Relaxed structures from a DFT study of these cases:
- tricarbonyl(2,3-dimethylbutadiene)ruthenium adsorbed on a full inhibitor layer of trimethoxy(propyl)silane (bound by Si(nPr)(OMe)3 → SiC5H13O2* + CH3O*; 1.7 per nm²) on bare TiN(100)
- the reaction Ru(dmbd)(CO)3 → Ru(dmbd)(CO)2* + CO* (Ru(dmbd)(CO)3 = tricarbonyl(2,3-dimethylbutadiene)ruthenium) at a full inhibitor layer of trimethoxy(propyl)silane (bound by Si(nPr)(OMe)3 → SiC5H13O2* + CH3O*; 1.7 per nm²) on bare TiN(100)
- the reaction [CH3O]* + Ru(dmbd)(CO)3 → [CH3O]Ru(dmbd)(CO)2* + CO (Ru(dmbd)(CO)3 = tricarbonyl(2,3-dimethylbutadiene)ruthenium) at a full inhibitor layer of trimethoxy(propyl)silane (bound by Si(nPr)(OMe)3 → SiC5H13O2* + CH3O*; 1.7 per nm²) on bare TiN(100)
- tricarbonyl(2,3-dimethylbutadiene)ruthenium adsorbed on a full inhibitor layer of trimethoxy(propyl)silane (bound by Si(nPr)(OMe)3 → SiC5H13O2* + CH3O*; 1.7 per nm²), less one molecule per cell, on bare TiN(100)
- the reaction Ru(dmbd)(CO)3 → Ru(CO)3* + dmbd* (Ru(dmbd)(CO)3 = tricarbonyl(2,3-dimethylbutadiene)ruthenium) at a full inhibitor layer of trimethoxy(propyl)silane (bound by Si(nPr)(OMe)3 → SiC5H13O2* + CH3O*; 1.7 per nm²), less one molecule per cell, on bare TiN(100)
- the reaction [CH3O]* + Ru(dmbd)(CO)3 → [CH3O]Ru(dmbd)(CO)2* + CO (Ru(dmbd)(CO)3 = tricarbonyl(2,3-dimethylbutadiene)ruthenium) at a full inhibitor layer of trimethoxy(propyl)silane (bound by Si(nPr)(OMe)3 → SiC5H13O2* + CH3O*; 1.7 per nm²), less one molecule per cell, on bare TiN(100)

They can include metastable forms and reference structures, such as a clean host or a free molecule. Learned potentials proposed many of the starting structures, and made any amorphous part.

A slab (C26H58N80O11RuSi3Ti80), relaxed in r2SCAN+rVV10 with the first 80 atoms held:
259
Lattice="13.3585 0 0 0 13.3585 0 0 0 30" pbc="T T F"
N 0 0 6
N 6.679 0 6
Ti 4.676 0.668 6
Ti 11.355 0.668 6
N 2.672 1.336 6
N 9.351 1.336 6
Ti 0.668 2.004 6
Ti 7.347 2.004 6
N 5.343 2.672 6
N 12.023 2.672 6
Ti 3.34 3.34 6
Ti 10.019 3.34 6
N 1.336 4.008 6
N 8.015 4.008 6
Ti 6.011 4.676 6
Ti 12.691 4.676 6
N 4.008 5.343 6
N 10.687 5.343 6
Ti 2.004 6.011 6
Ti 8.683 6.011 6
N 0 6.679 6
N 6.679 6.679 6
Ti 4.676 7.347 6
Ti 11.355 7.347 6
N 2.672 8.015 6
N 9.351 8.015 6
Ti 0.668 8.683 6
Ti 7.347 8.683 6
N 5.343 9.351 6
N 12.023 9.351 6
Ti 3.34 10.019 6
Ti 10.019 10.019 6
N 1.336 10.687 6
N 8.015 10.687 6
Ti 6.011 11.355 6
Ti 12.691 11.355 6
N 4.008 12.023 6
N 10.687 12.023 6
Ti 2.004 12.691 6
Ti 8.683 12.691 6
Ti 0 0 8.112
Ti 6.679 0 8.112
N 4.676 0.668 8.112
N 11.355 0.668 8.112
Ti 2.672 1.336 8.112
Ti 9.351 1.336 8.112
N 0.668 2.004 8.112
N 7.347 2.004 8.112
Ti 5.343 2.672 8.112
Ti 12.023 2.672 8.112
N 3.34 3.34 8.112
N 10.019 3.34 8.112
Ti 1.336 4.008 8.112
Ti 8.015 4.008 8.112
N 6.011 4.676 8.112
N 12.691 4.676 8.112
Ti 4.008 5.343 8.112
Ti 10.687 5.343 8.112
N 2.004 6.011 8.112
N 8.683 6.011 8.112
Ti 0 6.679 8.112
Ti 6.679 6.679 8.112
N 4.676 7.347 8.112
N 11.355 7.347 8.112
Ti 2.672 8.015 8.112
Ti 9.351 8.015 8.112
N 0.668 8.683 8.112
N 7.347 8.683 8.112
Ti 5.343 9.351 8.112
Ti 12.023 9.351 8.112
N 3.34 10.019 8.112
N 10.019 10.019 8.112
Ti 1.336 10.687 8.112
Ti 8.015 10.687 8.112
N 6.011 11.355 8.112
N 12.691 11.355 8.112
Ti 4.008 12.023 8.112
Ti 10.687 12.023 8.112
N 2.004 12.691 8.112
N 8.683 12.691 8.112
Ti 4.658 0.698 10.23
Ti 11.346 0.658 10.207
N 9.344 1.334 10.237
Ti 0.691 1.995 10.208
Ti 7.336 2.002 10.188
N 5.343 2.675 10.24
N 12.036 2.662 10.237
Ti 3.346 3.328 10.221
Ti 10.027 3.329 10.229
N 1.336 4.009 10.232
N 8.001 4.001 10.232
Ti 5.966 4.667 10.212
Ti 12.684 4.678 10.223
N 10.69 5.344 10.224
Ti 2.024 6.024 10.233
Ti 8.689 6 10.22
N 0.01 6.671 10.228
N 6.673 6.676 10.227
Ti 4.657 7.349 10.215
Ti 11.371 7.348 10.213
N 9.356 8.015 10.229
Ti 0.663 8.675 10.246
Ti 7.336 8.695 10.219
N 12.023 9.346 10.246
N 5.339 9.354 10.226
Ti 3.341 10.011 10.209
Ti 10.039 10.029 10.206
N 1.339 10.692 10.246
N 8.022 10.689 10.222
Ti 12.678 11.34 10.234
Ti 6.011 11.364 10.246
N 4.01 12.026 10.234
Ti 2.018 12.711 10.204
Ti 8.7 12.687 10.213
N -0.001 13.355 10.223
N 6.682 0.007 10.256
N 2.668 1.341 10.262
N 4 5.344 10.261
N 2.67 8.022 10.252
N 10.689 12.024 10.258
Ti 9.438 1.31 12.221
Ti 1.351 3.999 12.213
Ti 8.039 4.098 12.208
Ti 10.655 5.239 12.203
Ti 6.666 6.657 12.204
Ti 9.246 8.022 12.207
Ti 1.26 10.719 12.245
Ti 8.049 10.706 12.213
Ti 4.021 12.128 12.21
Ti 13.339 13.353 12.206
N 11.352 0.666 12.331
N 0.661 1.999 12.333
Ti 5.192 2.713 12.286
Ti 12.04 2.679 12.262
N 3.312 3.344 12.342
N 6.019 4.678 12.328
Ti 0.095 6.63 12.263
N 4.682 7.366 12.311
Ti 2.626 7.947 12.288
Ti 5.494 9.326 12.263
Ti 12.049 9.455 12.284
N 10.02 9.996 12.312
N 1.998 12.689 12.32
N 8.685 12.701 12.342
Ti 6.686 13.259 12.268
N 4.676 0.672 12.357
N 10.015 3.323 12.391
N 12.686 4.658 12.363
N 2.001 6.003 12.396
N 8.68 6.007 12.398
N 0.657 8.692 12.364
N 7.37 8.676 12.393
N 6.021 11.361 12.406
N 12.687 11.369 12.367
Ti 10.684 12.013 12.419
Ti 2.614 1.306 12.549
Ti 4.006 5.395 12.5
N 11.31 7.308 12.613
N 7.391 2.026 12.7
N 3.345 10.073 12.655
Si 11.603 7.325 14.277
Si 3.642 9.901 14.319
O 2.588 1.304 14.426
Si 7.08 2.097 14.361
O 4.111 5.49 14.399
H 9.099 10.446 14.416
O 5.507 2.622 14.458
O 13.125 6.671 14.517
O 5.21 9.298 14.473
O 10.572 11.882 14.491
O 11.788 8.935 14.625
O 12.127 2.291 14.662
O 2.66 8.628 14.712
H 8.572 7.515 14.791
O 0.818 11.402 14.837
O 7.135 0.521 14.89
H 6.095 5.268 14.915
H 5.491 6.945 14.896
H 1.331 2.861 14.963
H 10.073 3.353 15.016
H 6.549 10.797 14.982
C 9.39 11.336 15.002
H 8.569 12.063 14.982
H 2.987 12.193 14.995
C 11.941 1.209 15.069
H 7.891 4.27 15.107
H 12.814 4.699 15.13
H 1.138 5.282 15.111
H 10.078 5.587 15.138
C 5.22 5.9 15.126
H 7.096 9.125 15.215
C 13.312 12.069 15.235
C 0.105 5.552 15.338
C 6.246 9.799 15.309
C 1.762 1.924 15.351
H 3.93 3.509 15.39
C 3.625 11.408 15.413
H 4.642 11.813 15.373
C 7.997 3.25 15.504
C 10.391 6.582 15.481
H 0.929 1.276 15.635
C 4.725 2.811 15.637
H 2.772 6.807 15.638
C 9.158 7.461 15.721
H 9.628 1.868 15.793
C 9.455 2.946 15.818
C 2.739 7.859 15.915
H 9.473 8.487 15.94
H 0.072 9.24 15.85
C 12.34 9.251 15.899
H 4.306 1.858 15.95
H 9.523 10.975 16.026
Ru 11.842 12.956 15.981
H 5.557 0.152 16.182
C 6.646 0.173 16.18
H 5.029 5.844 16.21
H 11.994 10.245 16.179
H 2.309 2.174 16.273
H 5.344 3.239 16.431
H 7.41 3.266 16.434
H 0.032 5.831 16.394
H 10.914 6.407 16.431
H 5.918 9.834 16.352
H 7.023 12.54 16.44
H 1.863 8.069 16.535
H 3.645 8.099 16.479
H 7.879 5.953 16.624
H 12.006 8.527 16.653
C 8.259 6.953 16.843
H 6.991 0.881 16.942
H 2.223 10.733 16.896
C 3.229 11.163 16.876
H 7.398 7.608 16.994
H 9.166 13.257 17.071
C 9.915 3.487 17.165
H 9.765 4.565 17.235
H 2.683 13.226 17.218
H 10.977 3.284 17.331
H 3.883 10.412 17.334
C 10.198 0.047 17.37
H 0.568 0.319 17.741
C 12.843 0.279 17.734
C 3.265 12.44 17.706
H 10.392 1.024 17.795
H 8.81 6.899 17.786
H 4.288 12.809 17.811
H 10.528 10.1 17.946
C 10.861 12.264 17.944
H 9.352 3.027 17.983
H 12.388 1.191 18.114
H 9.066 11.087 18.089
C 12.255 12.37 18.113
H 0.745 11.308 18.285
H 12.681 10.265 18.447
C 10.119 11.024 18.361
C 13.085 11.253 18.667
H 2.867 12.288 18.712
H 10.169 10.933 19.452
H 13.145 11.347 19.757

A slab (C21H42N80O9RuSi2Ti80), relaxed in r2SCAN+rVV10 with the first 80 atoms held:
235
Lattice="13.3585 0 0 0 13.3585 0 0 0 27.5" pbc="T T F"
N 0 0 6
N 6.679 0 6
Ti 4.676 0.668 6
Ti 11.355 0.668 6
N 2.672 1.336 6
N 9.351 1.336 6
Ti 0.668 2.004 6
Ti 7.347 2.004 6
N 5.343 2.672 6
N 12.023 2.672 6
Ti 3.34 3.34 6
Ti 10.019 3.34 6
N 1.336 4.008 6
N 8.015 4.008 6
Ti 6.011 4.676 6
Ti 12.691 4.676 6
N 4.008 5.343 6
N 10.687 5.343 6
Ti 2.004 6.011 6
Ti 8.683 6.011 6
N 0 6.679 6
N 6.679 6.679 6
Ti 4.676 7.347 6
Ti 11.355 7.347 6
N 2.672 8.015 6
N 9.351 8.015 6
Ti 0.668 8.683 6
Ti 7.347 8.683 6
N 5.343 9.351 6
N 12.023 9.351 6
Ti 3.34 10.019 6
Ti 10.019 10.019 6
N 1.336 10.687 6
N 8.015 10.687 6
Ti 6.011 11.355 6
Ti 12.691 11.355 6
N 4.008 12.023 6
N 10.687 12.023 6
Ti 2.004 12.691 6
Ti 8.683 12.691 6
Ti 0 0 8.112
Ti 6.679 0 8.112
N 4.676 0.668 8.112
N 11.355 0.668 8.112
Ti 2.672 1.336 8.112
Ti 9.351 1.336 8.112
N 0.668 2.004 8.112
N 7.347 2.004 8.112
Ti 5.343 2.672 8.112
Ti 12.023 2.672 8.112
N 3.34 3.34 8.112
N 10.019 3.34 8.112
Ti 1.336 4.008 8.112
Ti 8.015 4.008 8.112
N 6.011 4.676 8.112
N 12.691 4.676 8.112
Ti 4.008 5.343 8.112
Ti 10.687 5.343 8.112
N 2.004 6.011 8.112
N 8.683 6.011 8.112
Ti 0 6.679 8.112
Ti 6.679 6.679 8.112
N 4.676 7.347 8.112
N 11.355 7.347 8.112
Ti 2.672 8.015 8.112
Ti 9.351 8.015 8.112
N 0.668 8.683 8.112
N 7.347 8.683 8.112
Ti 5.343 9.351 8.112
Ti 12.023 9.351 8.112
N 3.34 10.019 8.112
N 10.019 10.019 8.112
Ti 1.336 10.687 8.112
Ti 8.015 10.687 8.112
N 6.011 11.355 8.112
N 12.691 11.355 8.112
Ti 4.008 12.023 8.112
Ti 10.687 12.023 8.112
N 2.004 12.691 8.112
N 8.683 12.691 8.112
Ti 11.341 0.641 10.205
Ti 4.685 0.672 10.239
N 2.669 1.341 10.235
N 9.344 1.336 10.233
Ti 0.661 2.001 10.201
Ti 7.335 1.997 10.204
N 5.344 2.671 10.239
N 12.028 2.668 10.234
Ti 10.022 3.334 10.228
Ti 3.36 3.358 10.221
N 1.338 4.006 10.233
N 8.006 4.002 10.238
Ti 5.982 4.672 10.215
Ti 12.693 4.703 10.223
N 10.691 5.351 10.239
Ti 2.016 6.017 10.217
Ti 8.689 6.01 10.229
N 0.005 6.68 10.234
N 6.674 6.68 10.233
Ti 4.658 7.323 10.21
Ti 11.362 7.355 10.174
N 2.671 8.019 10.235
N 9.359 8.021 10.245
Ti 0.655 8.668 10.243
Ti 7.351 8.684 10.213
N 5.344 9.348 10.237
N 12.023 9.348 10.247
Ti 3.345 10.013 10.221
Ti 10.045 10.037 10.221
N 1.332 10.684 10.238
N 8.015 10.687 10.239
Ti 12.664 11.349 10.224
Ti 6 11.382 10.245
N 4.005 12.022 10.234
Ti 2.016 12.684 10.21
Ti 8.696 12.69 10.223
N 0.002 13.355 10.234
N 6.686 0.003 10.254
N 4.003 5.344 10.264
N 10.684 12.022 10.264
Ti 2.645 1.312 12.215
Ti 9.452 1.321 12.221
Ti 12.049 2.685 12.218
Ti 1.35 3.981 12.216
Ti 8.045 4.1 12.215
Ti 10.664 5.259 12.225
Ti 6.658 6.676 12.218
Ti 9.253 8.023 12.234
Ti 5.361 9.369 12.223
Ti 1.361 10.687 12.215
Ti 8.038 10.68 12.226
Ti 13.341 13.347 12.222
Ti 5.216 2.734 12.278
N 6.023 4.684 12.328
Ti 0.119 6.627 12.271
N 4.686 7.364 12.338
Ti 2.681 8.025 12.265
N 0.666 8.694 12.349
Ti 12.046 9.478 12.294
N 10.009 10.006 12.346
Ti 3.979 12.032 12.269
N 8.679 12.696 12.335
Ti 6.637 13.225 12.294
N 4.664 0.675 12.359
N 11.369 0.682 12.358
N 0.666 1.997 12.382
N 3.314 3.328 12.371
N 10.024 3.335 12.399
N 12.696 4.666 12.382
N 2.005 6.005 12.358
N 8.676 6.015 12.402
N 7.342 8.681 12.392
N 3.337 10.018 12.37
N 6.01 11.333 12.412
N 12.71 11.363 12.372
N 1.989 12.694 12.367
Ti 3.989 5.375 12.511
Ti 10.666 12.028 12.52
N 7.383 2.027 12.664
N 11.302 7.309 12.735
Si 7.06 1.91 14.319
O 4.088 5.405 14.407
Si 11.734 7.441 14.367
O 10.607 12.009 14.414
O 5.591 2.676 14.494
O 13.268 6.785 14.497
O 11.93 9.088 14.533
O 6.816 0.286 14.58
H 9.769 1.145 14.596
O 2.656 7.976 14.602
O 3.889 12.096 14.614
H 5.553 6.806 14.829
H 8.625 11.561 14.785
H 8.741 7.206 14.864
H 11.029 3.254 15.037
H 8.599 3.582 15.116
H 13.228 4.83 15.207
H 5.963 5.119 15.223
H 1.464 5.638 15.151
C 5.135 5.846 15.196
H 9.788 10.285 15.196
C 9.641 11.374 15.177
H 4.088 1.475 15.261
H 0.427 9.56 15.332
H 3.848 3.252 15.361
C 0.403 5.771 15.373
H 12.515 10.828 15.408
C 9.613 1.709 15.529
C 4.568 2.439 15.459
C 8.342 2.578 15.487
H 10.619 5.62 15.516
C 3.133 8.591 15.457
C 12.725 9.763 15.508
C 3.888 11.29 15.452
C 10.673 6.703 15.704
H 6.64 11.938 15.685
H 11.756 1.848 15.836
C 10.879 2.5 15.817
C 9.259 7.276 15.83
O 6.873 9.324 15.828
C 6.628 13.014 15.841
H 9.313 8.341 16.069
C 5.773 9.491 16.114
H 4.805 6.025 16.232
H 9.654 11.739 16.218
H 9.49 0.916 16.272
H 5.669 13.298 16.28
H 0.285 6.084 16.413
H 4.992 2.44 16.468
H 7.944 2.738 16.497
H 12.455 9.427 16.515
H 7.44 13.279 16.524
H 8.344 5.489 16.646
Ru 3.97 9.824 16.629
H 11.2 6.798 16.664
H 10.813 3.021 16.777
C 8.426 6.553 16.882
H 7.414 6.959 16.937
H 1.519 11.139 17.442
C 2.21 10.4 17.832
H 8.884 6.639 17.871
H 2.953 12.947 18.004
H 1.731 9.496 18.191
C 4.119 8.59 18.511
C 3.379 10.912 18.501
H 4.939 7.891 18.629
H 3.137 8.166 18.68
C 3.534 12.384 18.737
H 4.57 12.717 18.683
C 4.386 9.962 18.832
H 6.061 11.321 19.089
H 6.46 9.605 19.218
C 5.701 10.355 19.44
H 3.149 12.645 19.727
H 5.604 10.41 20.529

A slab (C21H42N80O9RuSi2Ti80), relaxed in r2SCAN+rVV10 with the first 80 atoms held:
235
Lattice="13.3585 0 0 0 13.3585 0 0 0 27.5" pbc="T T F"
N 0 0 6
N 6.679 0 6
Ti 4.676 0.668 6
Ti 11.355 0.668 6
N 2.672 1.336 6
N 9.351 1.336 6
Ti 0.668 2.004 6
Ti 7.347 2.004 6
N 5.343 2.672 6
N 12.023 2.672 6
Ti 3.34 3.34 6
Ti 10.019 3.34 6
N 1.336 4.008 6
N 8.015 4.008 6
Ti 6.011 4.676 6
Ti 12.691 4.676 6
N 4.008 5.343 6
N 10.687 5.343 6
Ti 2.004 6.011 6
Ti 8.683 6.011 6
N 0 6.679 6
N 6.679 6.679 6
Ti 4.676 7.347 6
Ti 11.355 7.347 6
N 2.672 8.015 6
N 9.351 8.015 6
Ti 0.668 8.683 6
Ti 7.347 8.683 6
N 5.343 9.351 6
N 12.023 9.351 6
Ti 3.34 10.019 6
Ti 10.019 10.019 6
N 1.336 10.687 6
N 8.015 10.687 6
Ti 6.011 11.355 6
Ti 12.691 11.355 6
N 4.008 12.023 6
N 10.687 12.023 6
Ti 2.004 12.691 6
Ti 8.683 12.691 6
Ti 0 0 8.112
Ti 6.679 0 8.112
N 4.676 0.668 8.112
N 11.355 0.668 8.112
Ti 2.672 1.336 8.112
Ti 9.351 1.336 8.112
N 0.668 2.004 8.112
N 7.347 2.004 8.112
Ti 5.343 2.672 8.112
Ti 12.023 2.672 8.112
N 3.34 3.34 8.112
N 10.019 3.34 8.112
Ti 1.336 4.008 8.112
Ti 8.015 4.008 8.112
N 6.011 4.676 8.112
N 12.691 4.676 8.112
Ti 4.008 5.343 8.112
Ti 10.687 5.343 8.112
N 2.004 6.011 8.112
N 8.683 6.011 8.112
Ti 0 6.679 8.112
Ti 6.679 6.679 8.112
N 4.676 7.347 8.112
N 11.355 7.347 8.112
Ti 2.672 8.015 8.112
Ti 9.351 8.015 8.112
N 0.668 8.683 8.112
N 7.347 8.683 8.112
Ti 5.343 9.351 8.112
Ti 12.023 9.351 8.112
N 3.34 10.019 8.112
N 10.019 10.019 8.112
Ti 1.336 10.687 8.112
Ti 8.015 10.687 8.112
N 6.011 11.355 8.112
N 12.691 11.355 8.112
Ti 4.008 12.023 8.112
Ti 10.687 12.023 8.112
N 2.004 12.691 8.112
N 8.683 12.691 8.112
N 6.687 0.004 10.24
Ti 11.376 0.63 10.216
Ti 4.691 0.679 10.235
N 2.672 1.338 10.238
N 9.349 1.334 10.241
Ti 0.648 1.971 10.216
Ti 7.324 2.001 10.172
N 12.027 2.662 10.245
Ti 10.038 3.327 10.232
Ti 3.363 3.36 10.229
N 1.339 4.001 10.228
N 8.007 3.995 10.247
Ti 5.979 4.668 10.225
Ti 12.688 4.677 10.22
N 10.69 5.346 10.237
Ti 2.014 6.019 10.207
Ti 8.684 6.006 10.231
N 0.007 6.679 10.231
N 6.677 6.675 10.23
Ti 4.671 7.319 10.199
Ti 11.363 7.346 10.195
N 2.67 8.023 10.229
N 9.362 8.017 10.242
Ti 0.645 8.694 10.247
Ti 7.355 8.68 10.212
N 5.343 9.348 10.232
Ti 3.331 10.022 10.21
Ti 10.05 10.034 10.221
N 1.33 10.687 10.242
N 8.022 10.683 10.231
Ti 6.019 11.375 10.228
Ti 12.684 11.378 10.244
N 4 12.026 10.231
Ti 1.972 12.69 10.214
Ti 8.692 12.691 10.216
N 0 0 10.276
N 5.345 2.671 10.252
N 4.002 5.347 10.262
N 12.024 9.36 10.262
N 10.686 12.02 10.264
Ti 2.672 1.293 12.231
Ti 9.432 1.322 12.219
Ti 1.354 3.99 12.209
Ti 8.046 4.086 12.228
Ti 10.662 5.253 12.224
Ti 6.662 6.671 12.218
Ti 2.684 8.042 12.21
Ti 9.252 8.018 12.231
Ti 5.36 9.366 12.216
Ti 8.03 10.677 12.216
Ti 4 12.009 12.211
N 11.301 0.654 12.292
N 0.727 2.034 12.279
Ti 5.216 2.747 12.305
Ti 12.029 2.705 12.326
N 2.003 6.023 12.349
Ti 0.115 6.622 12.265
N 4.681 7.376 12.317
Ti 12.055 9.476 12.306
N 10.009 10.003 12.335
Ti 1.374 10.686 12.291
N 2.035 12.693 12.314
N 8.671 12.693 12.312
Ti 6.637 13.225 12.284
N 4.671 0.657 12.359
N 3.323 3.347 12.375
N 10.014 3.334 12.398
N 6.016 4.685 12.359
N 12.698 4.666 12.351
N 8.676 6.01 12.401
N 0.675 8.683 12.356
N 7.342 8.678 12.396
N 3.353 10.015 12.367
N 6.008 11.334 12.404
N 12.686 11.363 12.381
Ti 13.333 0.04 12.539
Ti 3.982 5.403 12.507
Ti 10.646 12.023 12.541
N 7.389 2.023 12.724
N 11.317 7.305 12.694
C 12.886 1.202 14.28
Si 11.704 7.411 14.345
Si 7.011 1.83 14.365
H 2.726 1.898 14.415
O 12.271 2.265 14.403
O 4.017 5.59 14.398
O 10.478 11.98 14.409
O 6.784 0.174 14.496
O 13.211 6.689 14.47
O 1.392 10.85 14.547
O 5.515 2.533 14.553
O 11.897 9.038 14.57
H 10.007 1.784 14.834
H 8.698 7.398 14.795
H 8.467 11.865 14.833
H 1.599 3.807 14.928
H 5.954 6.15 14.881
H 9.364 10.324 14.929
C 1.027 11.927 14.888
H 4.723 7.421 15.045
H 1.777 6.449 15.13
H 1.206 8.141 15.089
C 9.427 11.409 15.118
C 4.896 6.338 15.159
H 4.907 12.976 15.166
C 2.467 1.334 15.314
H 10.415 5.607 15.33
C 0.929 7.108 15.321
H 8.281 3.542 15.489
H 4.119 3.659 15.536
H 6.232 11.829 15.485
C 5.957 12.884 15.458
C 10.567 6.661 15.608
H 11.925 10.781 15.608
Ru 0.613 0.184 15.695
H 3.31 0.771 15.696
C 8.133 2.469 15.689
C 9.493 1.781 15.803
C 5.057 3.16 15.759
C 9.212 7.359 15.766
C 12.1 9.73 15.808
C 1.246 3.513 15.921
H 0.165 3.658 15.951
H 9.361 0.728 16.069
H 5.781 3.905 16.092
H 9.363 8.399 16.071
C 1.66 2.102 16.227
H 4.802 6.093 16.228
H 13.119 9.581 16.167
H 9.56 11.556 16.199
H 0.625 7.032 16.368
H 6.103 13.322 16.449
H 4.914 2.407 16.538
H 8.088 5.637 16.451
H 10.534 3.522 16.552
H 1.711 4.205 16.632
H 11.087 6.626 16.575
H 11.387 9.375 16.556
C 12.393 13.008 16.594
H 7.614 2.429 16.655
C 10.386 2.472 16.822
C 8.301 6.661 16.768
H 11.368 2.005 16.867
H 7.349 7.184 16.875
O 11.536 12.677 17.292
C 1.284 1.441 17.423
H 2.788 13.207 17.354
C 1.755 0.09 17.584
H 9.938 2.439 17.82
H 8.773 6.61 17.753
H 13.135 2.868 18.049
H 1.354 12.897 18.428
C 0.429 2.101 18.463
H 13.173 1.367 18.985
H 1.072 2.577 19.212
